Relaxed structures: Fm-3m ZrC(100) on P21/m HfSe3(001)

11 cells of ZrC(100) on 6 of HfSe3(001), with [013] along [010]; the film is strained by +1.7% and −3.1% in the plane and +0.4% along its normal. The learned potential PET-MAD placed the film on the substrate, for up to three pairs of terminations. DFT then relaxed up to 6 Å on each side of the interface, with the rest of the substrate held and the rest of the film rigid, and the same atoms of each slab alone.

The interface (55 C, 36 Hf, 108 Se and 55 Zr atoms), relaxed in r2SCAN+rVV10:
254
Lattice="-7.4461 0 0 -3.723 -16.1297 0 0 0 50.4" pbc="T T F"
Se -6.514 -10.966 6.547
Se -2.791 -10.966 6.547
Se -6.514 -5.59 6.547
Se -2.791 -5.59 6.547
Se -6.514 -0.213 6.547
Se -2.791 -0.213 6.547
Se -10.245 -13.987 6.569
Se -6.521 -13.987 6.569
Se -6.521 -8.61 6.569
Se -2.799 -8.61 6.569
Se -6.521 -3.234 6.569
Se -2.799 -3.234 6.569
Hf -8.38 -15.17 8.169
Hf -4.656 -15.17 8.169
Hf -8.38 -9.793 8.169
Hf -4.657 -9.793 8.169
Hf -8.38 -4.417 8.169
Hf -4.657 -4.417 8.169
Se -8.377 -12.48 9.159
Se -4.654 -12.48 9.159
Se -8.377 -7.104 9.159
Se -4.654 -7.104 9.159
Se -4.654 -1.727 9.159
Se -0.93 -1.727 9.159
Se -10.239 -15.174 10.139
Se -6.516 -15.174 10.139
Se -6.516 -9.797 10.139
Se -2.793 -9.797 10.139
Se -6.516 -4.42 10.139
Se -2.793 -4.42 10.139
Hf -10.238 -12.484 11.126
Hf -6.515 -12.484 11.126
Hf -6.515 -7.108 11.126
Hf -2.792 -7.108 11.126
Hf -6.515 -1.731 11.126
Hf -2.792 -1.731 11.126
Se -8.377 -13.678 12.723
Se -4.654 -13.678 12.723
Se -8.377 -8.302 12.723
Se -4.654 -8.302 12.723
Se -4.654 -2.925 12.723
Se -0.931 -2.925 12.723
Se -8.377 -11.314 12.755
Se -4.654 -11.314 12.755
Se -8.377 -5.937 12.755
Se -4.654 -5.937 12.755
Se -4.654 -0.561 12.755
Se -0.931 -0.561 12.755
Se -10.238 -15.116 15.966
Se -6.515 -15.116 15.966
Se -10.238 -12.752 15.998
Se -6.515 -12.752 15.998
Se -6.515 -9.74 15.966
Se -2.792 -9.74 15.966
Se -6.515 -7.375 15.998
Se -2.792 -7.375 15.998
Se -6.515 -4.363 15.966
Se -2.792 -4.363 15.966
Se -6.515 -1.999 15.998
Se -2.792 -1.999 15.998
Hf -8.377 -13.945 17.596
Hf -4.654 -13.945 17.596
Hf -8.377 -8.569 17.596
Hf -4.654 -8.569 17.596
Hf -4.654 -3.192 17.596
Hf -0.931 -3.192 17.596
Se -8.377 -11.254 18.575
Se -4.654 -11.254 18.575
Se -8.377 -5.878 18.575
Se -4.654 -5.878 18.575
Se -4.654 -0.501 18.575
Se -0.931 -0.501 18.575
Se -10.238 -13.945 19.562
Se -6.515 -13.945 19.562
Se -6.515 -8.568 19.562
Se -2.792 -8.568 19.562
Se -6.515 -3.192 19.562
Se -2.792 -3.192 19.562
Hf -6.515 -11.254 20.541
Hf -2.792 -11.254 20.541
Hf -6.515 -5.877 20.541
Hf -2.792 -5.877 20.541
Hf -6.515 -0.5 20.541
Hf -2.792 -0.5 20.541
Se -8.377 -12.447 22.139
Se -4.654 -12.447 22.139
Se -8.377 -7.071 22.139
Se -4.654 -7.071 22.139
Se -4.654 -1.694 22.139
Se -0.931 -1.694 22.139
Se -8.377 -15.459 22.171
Se -4.654 -15.459 22.171
Se -8.377 -10.083 22.171
Se -4.654 -10.083 22.171
Se -8.377 -4.706 22.171
Se -4.654 -4.706 22.171
Se -10.238 -13.885 25.381
Se -6.515 -13.885 25.381
Se -6.515 -11.521 25.413
Se -2.792 -11.521 25.413
Se -6.515 -8.509 25.381
Se -2.792 -8.509 25.381
Se -6.515 -6.144 25.413
Se -2.792 -6.144 25.413
Se -6.515 -3.132 25.381
Se -2.792 -3.132 25.381
Se -6.515 -0.768 25.413
Se -2.792 -0.768 25.413
Hf -8.377 -12.714 27.011
Hf -4.654 -12.714 27.011
Hf -8.377 -7.338 27.011
Hf -4.654 -7.338 27.011
Hf -4.654 -1.961 27.011
Hf -0.931 -1.961 27.011
Se -8.401 -15.408 28.012
Se -4.676 -15.4 28.024
Se -8.354 -10.027 28.021
Se -4.633 -10.018 28.006
Se -8.377 -4.647 28.002
Se -4.653 -4.649 28.001
Se -10.237 -12.715 28.974
Se -6.518 -12.714 28.966
Se -6.518 -7.342 28.973
Se -2.794 -7.338 28.967
Se -6.515 -1.963 28.967
Se -2.788 -1.958 28.973
Hf -10.268 -15.411 29.997
Hf -6.569 -15.411 29.997
Hf -6.462 -10.02 29.993
Hf -2.768 -10.021 29.986
Hf -6.512 -4.66 29.98
Hf -2.797 -4.631 29.983
Se -8.438 -14.117 31.511
Se -4.593 -11.321 31.491
Se -8.458 -5.917 31.489
Se -0.844 -3.384 31.518
Se -4.753 -14.104 31.57
Se -8.286 -11.31 31.584
Se -8.384 -8.758 31.588
Se -4.624 -8.71 31.563
Se -4.698 -5.979 31.571
Se -4.613 -3.311 31.567
Se -4.681 -0.601 31.556
Se -0.929 -0.557 31.591
Zr -8.905 -15.588 34.534
Zr -4.196 -9.722 34.538
C -3.635 -14.855 34.638
Zr -5.853 -14.11 34.585
C -8.057 -13.364 34.65
Zr -10.274 -12.655 34.626
C -5.049 -11.948 34.647
Zr -7.25 -11.207 34.587
C -9.465 -10.458 34.638
C -6.388 -8.993 34.623
Zr -8.572 -8.262 34.571
C -3.312 -7.51 34.626
Zr -5.523 -6.772 34.581
C -7.709 -6.063 34.637
Zr -2.488 -5.338 34.599
Zr -6.893 -3.847 34.597
C -1.675 -3.118 34.636
Zr -3.857 -2.411 34.575
C -6.068 -1.677 34.624
Zr -0.807 -0.923 34.57
C -2.988 -0.187 34.623
C -4.692 -4.594 34.672
C -8.915 -15.593 36.902
Zr -3.672 -14.863 36.915
C -5.871 -14.127 36.908
Zr -8.071 -13.397 36.92
C -10.275 -12.656 36.902
Zr -5.032 -11.918 36.921
C -7.231 -11.186 36.909
Zr -9.43 -10.45 36.915
C -4.188 -9.72 36.903
Zr -6.381 -8.992 36.907
C -8.582 -8.263 36.911
Zr -3.337 -7.532 36.909
C -5.532 -6.792 36.906
Zr -7.734 -6.059 36.919
C -2.484 -5.327 36.903
Zr -4.69 -4.591 36.925
C -6.897 -3.856 36.904
Zr -1.646 -3.125 36.918
C -3.849 -2.391 36.904
Zr -6.044 -1.652 36.907
C -0.797 -0.921 36.913
Zr -2.999 -0.193 36.906
Zr -8.921 -15.589 39.277
C -3.675 -14.856 39.277
Zr -5.875 -14.123 39.277
C -8.075 -13.39 39.277
Zr -10.275 -12.656 39.277
C -5.029 -11.923 39.277
Zr -7.229 -11.19 39.277
C -9.428 -10.457 39.277
Zr -4.182 -9.724 39.277
C -6.382 -8.991 39.277
Zr -8.582 -8.258 39.277
C -3.336 -7.524 39.277
Zr -5.536 -6.791 39.277
C -7.736 -6.058 39.277
Zr -2.49 -5.325 39.277
C -4.69 -4.592 39.277
Zr -6.89 -3.858 39.277
C -1.644 -3.125 39.277
Zr -3.844 -2.392 39.277
C -6.044 -1.659 39.277
Zr -0.798 -0.926 39.277
C -2.998 -0.193 39.277
C -8.923 -15.591 41.64
Zr -3.677 -14.855 41.601
C -5.877 -14.125 41.64
Zr -8.077 -13.388 41.601
C -10.277 -12.658 41.64
Zr -5.03 -11.922 41.601
C -7.231 -11.192 41.64
Zr -9.431 -10.456 41.601
C -4.184 -9.726 41.64
Zr -6.384 -8.989 41.601
C -8.585 -8.259 41.64
Zr -3.338 -7.523 41.601
C -5.538 -6.793 41.64
Zr -7.738 -6.057 41.601
C -2.492 -5.327 41.64
Zr -4.692 -4.59 41.601
C -6.892 -3.86 41.64
Zr -1.646 -3.124 41.601
C -3.846 -2.394 41.64
Zr -6.046 -1.658 41.601
C -0.8 -0.928 41.64
Zr -3 -0.191 41.601
Zr -8.923 -15.59 43.9
Zr -5.877 -14.123 43.9
Zr -10.277 -12.657 43.9
Zr -7.231 -11.191 43.9
Zr -4.185 -9.724 43.9
Zr -8.585 -8.258 43.9
Zr -5.539 -6.792 43.9
Zr -2.493 -5.325 43.9
Zr -6.893 -3.859 43.9
Zr -3.846 -2.393 43.9
Zr -0.8 -0.926 43.9
C -3.675 -14.859 43.979
C -8.075 -13.393 43.979
C -5.029 -11.926 43.979
C -9.429 -10.46 43.979
C -6.383 -8.994 43.979
C -3.337 -7.527 43.979
C -7.737 -6.061 43.979
C -4.691 -4.595 43.979
C -1.645 -3.128 43.979
C -6.045 -1.662 43.979
C -2.999 -0.196 43.979

The strained slab of Fm-3m ZrC(100) alone (55 C and 55 Zr atoms), relaxed in r2SCAN+rVV10:
110
Lattice="-7.4461 0 0 -3.723 -16.1297 0 0 0 23.04" pbc="T T F"
C -3.675 -14.859 6.825
C -8.074 -13.393 6.825
C -5.028 -11.927 6.825
C -9.428 -10.46 6.825
C -6.382 -8.994 6.825
C -3.336 -7.527 6.825
C -7.736 -6.061 6.825
C -4.69 -4.595 6.825
C -1.644 -3.128 6.825
C -6.044 -1.662 6.825
C -2.998 -0.196 6.825
Zr -8.921 -15.591 6.884
Zr -5.875 -14.125 6.884
Zr -10.275 -12.658 6.884
Zr -7.229 -11.192 6.885
Zr -4.182 -9.726 6.884
Zr -8.582 -8.259 6.884
Zr -5.536 -6.793 6.885
Zr -2.49 -5.327 6.884
Zr -6.89 -3.86 6.884
Zr -3.844 -2.394 6.884
Zr -0.798 -0.928 6.885
C -8.921 -15.591 9.143
C -5.875 -14.124 9.143
C -10.275 -12.658 9.143
C -7.228 -11.192 9.143
C -4.182 -9.726 9.143
C -8.582 -8.259 9.143
C -5.536 -6.793 9.143
C -2.49 -5.327 9.143
C -6.89 -3.86 9.143
C -3.844 -2.394 9.143
C -0.798 -0.927 9.143
Zr -3.675 -14.858 9.18
Zr -8.075 -13.391 9.18
Zr -5.029 -11.925 9.18
Zr -9.429 -10.459 9.18
Zr -6.382 -8.992 9.18
Zr -3.336 -7.526 9.18
Zr -7.736 -6.06 9.18
Zr -4.69 -4.593 9.18
Zr -1.644 -3.127 9.18
Zr -6.044 -1.661 9.18
Zr -2.998 -0.194 9.18
Zr -8.921 -15.591 11.522
C -3.675 -14.857 11.522
Zr -5.875 -14.124 11.522
C -8.075 -13.391 11.522
Zr -10.275 -12.658 11.522
C -5.029 -11.925 11.522
Zr -7.229 -11.192 11.522
C -9.428 -10.458 11.522
Zr -4.182 -9.725 11.522
C -6.382 -8.992 11.522
Zr -8.582 -8.259 11.522
C -3.336 -7.526 11.522
Zr -5.536 -6.793 11.522
C -7.736 -6.059 11.522
Zr -2.49 -5.326 11.522
C -4.69 -4.593 11.522
Zr -6.89 -3.86 11.522
C -1.644 -3.127 11.522
Zr -3.844 -2.394 11.522
C -6.044 -1.66 11.522
Zr -0.798 -0.927 11.522
C -2.998 -0.194 11.522
Zr -3.677 -14.856 13.846
Zr -8.077 -13.39 13.846
Zr -5.03 -11.924 13.846
Zr -9.431 -10.457 13.846
Zr -6.384 -8.991 13.846
Zr -3.338 -7.524 13.846
Zr -7.738 -6.058 13.846
Zr -4.692 -4.592 13.846
Zr -1.646 -3.125 13.846
Zr -6.046 -1.659 13.846
Zr -3 -0.193 13.846
C -8.923 -15.592 13.884
C -5.877 -14.126 13.884
C -10.277 -12.66 13.884
C -7.231 -11.194 13.884
C -4.184 -9.727 13.884
C -8.585 -8.261 13.884
C -5.538 -6.795 13.884
C -2.492 -5.328 13.884
C -6.892 -3.862 13.884
C -3.846 -2.396 13.884
C -0.8 -0.929 13.884
Zr -8.923 -15.591 16.145
Zr -5.877 -14.125 16.145
Zr -10.277 -12.659 16.145
Zr -7.231 -11.192 16.145
Zr -4.185 -9.726 16.145
Zr -8.585 -8.26 16.145
Zr -5.539 -6.793 16.145
Zr -2.493 -5.327 16.145
Zr -6.893 -3.861 16.145
Zr -3.846 -2.394 16.145
Zr -0.8 -0.928 16.145
C -3.675 -14.86 16.223
C -8.075 -13.394 16.223
C -5.029 -11.928 16.223
C -9.429 -10.461 16.223
C -6.383 -8.995 16.223
C -3.337 -7.529 16.223
C -7.737 -6.062 16.223
C -4.691 -4.596 16.223
C -1.645 -3.13 16.223
C -6.045 -1.663 16.223
C -2.999 -0.197 16.223
